Relaxed structures: amorphous Y30Ta26Ti26Al18 oxide

A learned potential made each cell by melting and quenching, and DFT then relaxed it at 0 K.

A cell of the glass, with its volume free (Al6O66Ta9Ti9Y11), relaxed in r2SCAN+rVV10:
101
Lattice="10.7346 0 0 0 10.7346 0 0 0 10.7346" pbc="T T T"
O 5.797 10.239 0.086
Ta 9.242 1.963 0.476
Ta 8.707 7.982 0.571
O 0.693 5.424 0.715
O 3.918 6.012 0.697
O 7.615 0.996 0.822
Ti 5.657 1.485 0.832
Al 1.832 8.389 1.027
O 5.967 3.338 1.07
O 3.653 8.738 1.062
O 4.005 0.993 1.249
O 10.639 8.161 1.169
O 9.088 6.183 1.415
O 6.827 7.506 1.443
O 10.356 1.021 1.607
Y 1.906 1.737 1.703
O 8.849 3.267 1.872
O 1.746 10.011 1.904
Y 7.076 5.162 1.96
Al 0.158 6.445 2.175
O 8.445 9.19 2.153
O 2.743 3.942 2.296
O 1.939 7.064 2.291
Ti 3.404 5.613 2.471
Ta 3.817 9.914 2.595
O 5.702 9.886 2.802
Al 6.911 8.632 2.852
Y 10.44 9.784 2.958
O 0.113 4.986 3.226
O 5.172 5.677 3.18
O 0.743 2.577 3.349
Ti 9.775 3.459 3.464
O 3.155 0.811 3.561
O 10.479 7.533 3.728
Al 1.647 4.05 3.947
O 3.522 8.69 3.902
O 5.571 2.283 3.96
O 8.26 4.679 4.042
O 2.562 5.566 4.236
O 6.967 7.444 4.179
O 9.011 2.062 4.505
Y 1.852 7.528 4.679
Al 5.613 6.378 4.762
Ta 4.076 1.796 4.942
O 1.179 9.868 4.905
O 9.364 9.941 4.854
O 2.962 3.25 5.07
Y 8.993 6.623 5.072
Y 7.034 3.166 5.312
O 0.444 4.036 5.407
O 7.193 0.157 5.558
Ti 9.072 0.672 5.745
O 4.198 6.722 5.798
O 6.109 5.078 5.871
O 3.411 0.306 6.162
O 5.447 8.975 6.285
O 0.419 6.624 6.541
O 4.969 2.412 6.633
Ti 7.181 9.484 6.629
Ta 1.65 10.355 6.59
O 7.983 7.728 6.716
Y 4.035 4.593 6.844
O 2.347 8.476 6.801
O 0.064 0.72 6.869
O 8.153 2.132 6.889
Ta 0.247 4.654 7.102
O 9.034 4.924 7.149
Ta 4.293 7.981 7.364
O 8.743 10.197 7.615
O 1.992 3.856 7.781
O 10.447 3.033 8.046
O 2.893 6.451 8.104
O 0.559 9.296 8.143
Y 4.485 0.754 8.211
O 6.403 10.456 8.164
O 2.265 0.863 8.312
Ti 8.557 3.069 8.302
Y 7.545 6.29 8.348
Ta 1.257 7.42 8.304
O 5.439 6.926 8.409
O 6.981 4.013 8.481
O 4.057 9.251 8.738
Ti 10.093 10.605 8.714
Ti 1.333 2.307 8.856
O 0.493 5.684 8.916
O 4.312 4.275 9.079
O 8.444 1.421 9.336
O 5.605 1.909 9.779
O 9.194 6.796 9.751
O 7.317 8.45 9.843
Ta 7.326 10.441 9.807
O 0.062 1.256 9.852
Ti 5.82 3.974 9.948
Y 2.447 5.076 10.128
O 1.741 7.778 10.068
O 9.274 3.767 10.187
O 9.264 9.798 10.245
O 1.999 2.888 10.412
Al 10.001 5.382 10.491
O 6.588 5.567 10.48
Y 5.192 7.775 10.582

A cell of the glass, with its volume free (Al7O66Ta9Ti9Y10), relaxed in r2SCAN+rVV10:
101
Lattice="10.6772 0 0 0 10.6772 0 0 0 10.6772" pbc="T T T"
O 3.656 9.617 0.156
Ta 6.578 2.349 0.263
Al 1.848 9.001 0.55
Y 9.848 3.849 0.582
Y 5.527 5.693 0.567
O 10.176 6.336 0.612
O 10.659 9.253 0.564
O 0.168 1.85 0.69
Ta 9.703 0.388 0.761
Ta 9.011 7.847 0.843
Ti 2.315 3.59 0.857
O 8.188 1.629 1.021
O 7.541 4.098 1.031
Ta 3.779 0.81 1.209
O 7.285 7.18 1.222
O 3.613 4.658 1.348
Y 6.093 9.265 1.383
O 8.3 9.667 1.531
O 5.239 2.416 1.57
O 2.057 10.529 1.641
O 2.047 7.808 1.918
O 1.015 4.282 2.045
O 2.755 2.251 2.245
O 4.934 7.528 2.293
O 4.901 0.049 2.476
O 5.911 5.173 2.729
O 9.516 7.77 2.717
O 10.22 0.15 2.811
O 9.4 3.549 2.828
Y 0.495 6.337 2.782
Ti 7.703 4.068 2.896
Y 4.392 3.55 3.322
Ti 3.344 7.657 3.294
Ti 1.401 10.227 3.395
O 7.152 8.515 3.569
Ti 9.103 9.423 3.591
Y 0.676 2.734 3.75
Ta 6.411 6.824 3.714
O 6.735 2.768 3.757
O 8.105 5.704 3.783
O 3.035 9.269 4.02
O 2.301 6.353 4.112
O 0.363 8.914 4.204
O 7.849 0.121 4.429
O 1.798 0.902 4.391
Ti 6.383 1.295 4.848
O 4.756 7.28 4.782
O 4.519 1.741 4.936
O 10.478 5.446 4.878
O 2.164 3.821 5.059
O 4.86 4.643 5.114
O 9.91 2.279 5.378
O 9.068 8.819 5.45
O 6.913 6.486 5.657
Ti 8.733 5.632 5.776
Y 3.593 10.462 5.814
Ta 1.563 5.544 5.866
Al 0.16 8.773 6.005
Al 7.635 9.736 5.967
O 5.897 10.287 5.986
O 6.878 1.99 6.431
Ta 5.052 6.146 6.414
O 1.087 7.309 6.437
O 1.45 9.995 6.42
Y 4.071 3.228 6.601
O 8.294 4.1 6.816
Ta 8.949 2.161 6.886
O 3.247 5.635 6.881
O 8.625 0.25 7.116
O 9.035 6.612 7.151
O 5.78 4.644 7.441
O 0.64 4.94 7.472
O 7.438 9.027 7.67
O 4.285 1.191 7.772
O 5.346 7.413 7.811
O 3.49 9.226 7.803
O 2.318 2.807 7.877
O 10.464 8.861 7.862
Y 6.273 0.425 8.226
O 10.208 2.407 8.217
Ti 1.669 9.469 8.197
Al 0.853 3.516 8.446
Al 8.995 9.574 8.445
Ta 7.307 4.38 8.67
Al 2.911 1.496 8.846
Y 10.551 6.63 8.773
Al 6.913 7.73 8.766
O 7.441 2.366 8.968
O 1.702 0.277 9.145
O 9.092 4.713 9.297
O 6.877 6.086 9.4
Ti 4.148 8.291 9.378
O 8.674 8.033 9.566
O 1.779 8.145 9.599
O 8.976 0.062 9.723
O 5.796 3.847 9.939
O 5.95 8.791 9.852
O 1.149 4.11 10.074
O 4.018 6.742 10.098
O 3.245 2.113 10.442
O 5.668 0.697 10.479

A cell of the glass, with its volume free (Al6O66Ta9Ti9Y11), relaxed in r2SCAN+rVV10:
101
Lattice="10.8983 0 0 0 10.8983 0 0 0 10.8983" pbc="T T T"
Y 9.277 8.829 0.039
O 2.443 8.887 0.015
O 2.715 5.694 0.156
Al 3.181 10.6 0.236
O 10.874 5.605 0.785
Y 5.945 9.039 0.876
Ta 6.868 3.871 0.988
O 8.909 0.139 1.107
O 1.966 0.549 1.151
O 7.669 2.094 1.296
O 5.061 3.119 1.334
O 8.812 4.354 1.261
Al 1.605 5.885 1.504
O 7.701 7.784 1.513
O 10.858 2.573 1.653
O 4.022 9.93 1.675
O 10.549 8.509 1.835
Ta 10.44 4.291 2.399
O 6.493 5.062 2.407
O 2.322 7.166 2.442
Y 1.692 9.303 2.355
O 1.516 4.414 2.498
O 6.341 10.612 2.486
Ta 7.958 0.663 2.705
O 5.268 7.719 2.669
Y 1.869 2.129 2.852
Ti 6.808 6.866 2.895
O 4.031 1.473 3.209
Al 5.12 2.889 3.208
O 0.686 0.286 3.346
O 10.368 6.192 3.436
Ti 9.83 7.963 3.407
Ti 4.536 10.645 3.388
O 8.814 9.898 3.517
O 6.735 2.261 3.67
O 9.177 1.362 4.021
Y 3.768 6.45 4.017
O 3.031 9.918 4.046
O 9.973 3.711 4.077
O 4.158 4.039 4.148
O 8.121 7.421 4.155
Ti 10.274 10.78 4.407
O 0.168 8.861 4.477
O 5.962 6.391 4.766
O 1.818 2.512 5.023
O 5.582 10.59 5.014
O 1.841 5.266 5.092
Y 8.183 2.77 5.429
O 8.261 4.931 5.576
O 2.986 7.677 5.593
Ti 3.016 4.167 5.747
Y 10.562 5.216 5.685
Ta 7.445 6.592 5.92
Y 1.935 9.513 5.928
O 0.172 0.273 6.062
O 8.272 0.322 6.4
Ta 6.685 10.227 6.445
O 9.394 7.066 6.503
Ti 1.212 1.955 6.64
O 3.964 5.51 6.603
O 6.915 8.418 6.555
O 10.197 3.048 6.685
O 2.671 0.559 6.822
Al 3.624 7.212 7.14
O 6.729 3.071 7.153
O 2.147 3.44 7.327
O 6.692 5.918 7.615
O 3.763 9.074 7.599
O 0.359 5.793 7.836
O 0.681 8.973 7.791
Y 9.916 10.744 7.965
O 5.809 10.805 7.957
Ta 3.868 0.054 8.218
O 4.2 1.969 8.329
Ta 10.272 7.431 8.253
O 0.426 1.628 8.395
Al 9.937 2.918 8.453
Ta 6.655 4.278 8.52
O 9.017 8.885 8.576
O 2.887 6.819 8.689
O 8.621 4.097 8.795
Y 1.925 4.733 9.109
O 9.018 1.506 9.323
O 4.808 4.265 9.327
O 2.356 10.725 9.423
Al 1.193 9.296 9.581
O 9.134 6.609 9.692
O 10.814 3.776 9.79
O 0.347 7.784 9.943
Ta 4.415 2.548 10.107
O 6.528 2.536 10.096
O 10.776 10.363 10.118
O 4.548 0.499 10.339
Ti 9.414 5.021 10.422
Ti 3.341 7.287 10.388
O 5.019 7.636 10.437
O 7.267 10.213 10.359
O 2.592 2.832 10.463
O 7.133 5.045 10.467
Ti 7.768 1.005 10.558
Y 0.563 1.536 10.654

A cell of the glass, with its volume free (Al6O67Ta10Ti9Y10), relaxed in r2SCAN+rVV10:
102
Lattice="10.8523 0 0 0 10.8523 0 0 0 10.8523" pbc="T T T"
Y 2.401 0.941 0.01
Al 10.224 1.282 0.124
O 5.855 9.23 0.173
Ta 5.511 2.682 0.296
O 10.666 7.835 0.358
O 9.78 2.939 0.528
O 7.763 5.024 0.463
Ti 5.723 6.025 0.749
O 4.307 7.131 0.715
Al 0.539 3.662 0.937
O 10.833 5.359 0.968
Y 2.081 6.729 1.109
Ti 4.208 9.159 1.144
O 3.919 0.107 1.43
O 0.595 1.054 1.362
Al 8.358 3.637 1.376
Ta 8.917 7.82 1.355
Y 7.065 10.709 1.377
O 7.015 2.509 1.482
O 4.195 2.668 1.65
O 6.99 7.339 1.651
O 3.079 5.106 2.085
O 8.8 9.438 2.102
O 2.646 8.518 2.238
O 6.02 5.172 2.354
O 0.882 3.678 2.686
O 9.026 6.484 2.803
Al 10.597 5.363 2.883
O 5.067 9.228 2.858
O 9.056 3.866 3.012
O 0.831 6.846 2.996
Ta 3.16 3.629 3.205
O 6.582 0.595 3.425
Ta 7.013 6.411 3.45
Y 0.493 1.301 3.526
O 2.567 1.772 3.525
Y 4.359 0.547 3.579
Ti 1.616 8.314 3.742
O 0.454 9.771 3.671
O 6.894 8.126 4.245
O 4.685 3.477 4.265
O 5.25 6.361 4.409
Ti 4.691 8.186 4.423
O 9.433 0.356 4.525
O 3.124 9.703 4.561
O 10.461 5.223 4.667
Ti 7.669 0.761 4.852
O 2.329 4.36 4.933
O 2.96 7.253 4.87
Ta 8.901 3.859 5.005
O 7.689 5.378 4.995
O 10.657 2.67 5.288
O 7.632 2.531 5.383
Ta 10.317 9.625 5.46
O 0.782 8.267 5.633
O 8.96 8.337 5.578
O 1.176 0.314 5.843
O 4.03 0.83 5.989
Ta 0.829 4.258 6.002
Y 5.125 4.836 6.006
Al 7.092 8.695 5.975
O 5.235 8.787 5.956
O 7.297 10.435 6.053
Ti 2.725 10.355 6.21
Ti 2.338 7.066 6.582
O 9.567 4.328 6.737
O 0.833 5.963 6.9
Y 9.362 6.549 6.932
O 4.144 3.357 7.323
O 3.537 5.96 7.315
O 10.164 10.225 7.255
O 2.532 8.754 7.415
O 7.379 7.789 7.526
Y 0.072 1.479 7.558
O 1.394 3.291 7.572
O 6.736 4.921 7.579
O 6.194 1.317 7.813
Ta 4.413 1.593 7.772
O 3.024 0.209 8.25
O 8.989 1.725 8.382
O 10.438 7.659 8.562
O 4.951 8.927 8.603
O 7.609 10.108 8.831
Al 3.319 9.38 8.859
Y 2.919 4.278 9.087
O 9.205 5.467 9.07
Ti 7.53 1.152 9.16
Ta 6.619 8.499 9.241
Ta 7.39 4.913 9.311
Y 9.792 9.616 9.342
O 0.359 0.602 9.636
O 4.014 2.199 9.654
O 7.072 3.053 9.695
O 1.594 6.036 9.78
O 6.412 6.578 9.778
Ti 10.694 6.445 9.894
O 8.304 8.231 10.419
O 5.075 4.522 10.499
O 2.837 9.409 10.507
O 6.042 0.936 10.554
O 1.709 3.171 10.61
O 8.725 0.419 10.803

A cell of the glass, with its volume free (Al6O66Ta9Ti9Y11), relaxed in r2SCAN+rVV10:
101
Lattice="10.6959 0 0 0 10.6959 0 0 0 10.6959" pbc="T T T"
Ta 4.019 6.926 0.141
Ti 9.027 8.766 0.191
Y 0.254 0.552 0.308
O 7.148 3.756 0.48
Ti 3.076 3.688 0.678
O 9.596 4.811 0.712
O 0.187 8.563 0.669
O 8.893 10.302 1.068
O 9.228 2.189 1.17
O 3.093 5.483 1.238
Ta 7.376 5.599 1.152
O 5.59 6.159 1.161
Y 4.342 10.051 1.442
O 7.998 7.623 1.509
O 6.047 0.967 1.625
O 2.983 7.991 1.574
O 2.109 10.522 1.637
Al 1.456 8.897 1.834
O 0.597 6.163 1.942
O 3.838 2.719 2.143
O 1.098 3.515 2.23
Ti 10.474 4.704 2.471
O 10.649 0.752 2.638
Ti 8.875 0.895 2.591
O 8.433 5.044 2.823
Al 7.17 8.483 2.828
O 5.462 8.774 2.98
Ta 5.473 2.049 3.099
Y 2.418 6.374 3.241
Y 1.975 1.557 3.268
O 5.879 4.038 3.307
O 7.975 9.982 3.277
O 7.491 2.202 3.399
O 1.073 8.315 3.431
O 4.297 0.562 3.485
Al 7.681 3.926 3.954
O 0.566 5.344 4.367
O 7.738 7.819 4.383
O 9.177 0.768 4.679
O 3.555 5.18 4.688
O 2.281 10.385 4.743
O 9.291 3.563 4.918
Y 4.558 9.507 4.935
O 5.091 2.456 5.108
Ti 5.054 4.308 5.103
O 2.942 7.754 5.069
O 6.986 5.04 5.247
Ti 8.21 9.783 5.157
O 1.54 2.128 5.265
Ta 1.303 8.871 5.272
O 10.092 9.006 5.399
O 6.532 10.465 5.503
Ta 7.188 6.837 5.944
Ta 10.646 4.659 5.982
O 5.457 7.467 6.05
Ta 9.091 1.907 6.157
Al 2.25 0.942 6.345
O 7.36 2.301 6.449
O 4.014 0.513 6.521
O 9.438 5.909 6.715
Ti 5.651 1.274 6.849
Y 3.319 6.359 6.803
O 7.918 8.525 6.789
O 4.844 4.786 6.857
O 1.351 10.135 6.99
O 9 0.223 7.148
O 10.426 2.981 7.101
O 1.528 4.731 7.119
O 1.282 7.724 7.072
Y 9.969 8.708 7.609
O 3.835 8.708 7.681
O 7.157 6.367 7.821
O 2.27 1.931 7.957
O 6.347 10.656 8.123
O 5.373 2.421 8.187
Ti 2.251 8.904 8.394
Y 5.921 8.348 8.515
Al 8.761 5.768 8.586
Ta 1.132 3.387 8.702
O 8.037 4.009 8.687
Y 5.896 4.599 8.716
Ti 8.08 0.028 8.834
O 10.292 4.705 9.087
O 4.628 6.406 9.075
O 9.682 7.257 9.239
Al 2.886 1.062 9.429
O 9.812 10.016 9.405
O 10.472 2.238 9.535
O 1.911 10.308 9.53
O 7.963 1.578 9.691
O 2.356 7.466 9.661
O 7.559 9.121 9.725
O 2.029 4.622 9.806
O 7.656 6.057 10.106
O 4.302 0.549 10.233
Ta 8.998 3.32 10.259
Y 5.899 1.905 10.356
O 4.526 3.698 10.38
Y 0.594 6.304 10.437
O 2.058 2.243 10.468
O 4.981 8.518 10.606

A cell of the glass, with its volume free (Al7O66Ta9Ti9Y10), relaxed in r2SCAN+rVV10:
101
Lattice="10.787 0 0 0 10.787 0 0 0 10.787" pbc="T T T"
O 0.997 7.049 0.079
O 0.749 0.829 0.154
O 0.921 3.833 0.264
Y 0.83 9.315 0.289
O 7.751 0.038 0.486
O 6.986 7.082 0.549
O 9.368 3.122 0.622
O 5.056 0.724 0.832
Ti 7.486 8.833 0.798
Ta 2.868 3.826 0.915
Al 2.491 6.77 1.138
O 4.342 7.097 1.098
Ta 5.715 5.692 1.177
O 7.191 4.27 1.301
Y 4.381 9.365 1.478
O 2.641 2.095 1.638
Ti 10.395 4.321 1.705
O 4.479 4.329 1.759
O 2.27 8.395 1.884
O 2.083 5.396 2.221
O 0.304 10.025 2.341
O 6.952 8.98 2.489
Y 6.106 1.402 2.655
O 9.202 5.297 2.77
O 0.399 3.394 2.884
O 6.253 5.86 2.995
Y 1.217 1.317 3.199
Al 7.606 4.611 3.167
O 0.307 6.998 3.251
Ta 1.053 8.775 3.541
O 4.977 10.383 3.451
O 7.653 2.876 3.574
O 4.913 2.52 3.996
O 2.324 10.234 3.986
Ti 1.747 5.859 4.076
O 7.377 0.367 4.245
O 10.073 1.382 4.207
O 2.484 7.416 4.362
Ti 6.615 9.404 4.368
O 3.337 4.915 4.746
Y 9.402 6.659 4.673
O 5.029 8.382 4.824
O 10.48 9.045 4.832
O 7.597 5.246 4.894
O 7.698 8 4.945
Ta 8.512 1.797 4.97
Y 5.436 6.248 5.027
Ti 3.803 9.803 5.037
O 2.355 2.098 5.08
Ta 4.004 3.254 5.378
O 0.429 5.402 5.415
O 4.45 0.333 6.073
O 8.62 3.269 6.306
O 5.47 4.233 6.269
Al 10.048 10.048 6.262
O 2.754 8.998 6.38
O 6.733 9.677 6.381
O 0.712 0.204 6.465
O 8.91 0.671 6.563
O 0.427 2.961 6.664
Al 7.456 4.906 6.656
O 6.478 6.62 6.928
Al 7.591 8.172 6.882
Ta 1.759 1.656 6.963
Ti 10.496 4.583 6.965
O 9.067 5.832 6.972
O 6.556 1.799 7.07
O 9.362 8.675 7.097
O 3.504 2.72 7.211
Ti 5.755 0.078 7.43
Ti 8.201 1.969 8.008
O 2.531 0.222 8.21
Ta 2.902 9.119 8.227
O 4.832 9.25 8.191
O 7.296 4.129 8.257
O 0.641 5.529 8.27
Y 5.265 3.224 8.524
O 3.426 7.138 8.55
O 7.316 0.009 8.738
O 7.623 7.976 8.687
O 1.136 8.307 8.749
O 9.501 3.342 8.839
O 1.42 2.355 8.858
Y 9.681 7.287 8.874
O 4.99 0.982 9.015
O 9.638 0.95 9.136
Y 5.696 7.371 9.192
Ti 1.872 6.457 9.277
O 7.107 2.268 9.818
Al 8.689 10.456 9.791
Ta 10.771 2.34 10.062
O 5.958 5.068 10.07
Y 3.089 1.052 10.222
O 3.72 3.166 10.183
Ta 7.929 4.147 10.202
O 9.004 5.624 10.202
Al 6.266 0.536 10.259
O 2.981 9.612 10.402
O 2.884 5.556 10.547
O 9.387 8.985 10.49
O 5.928 9.249 10.651
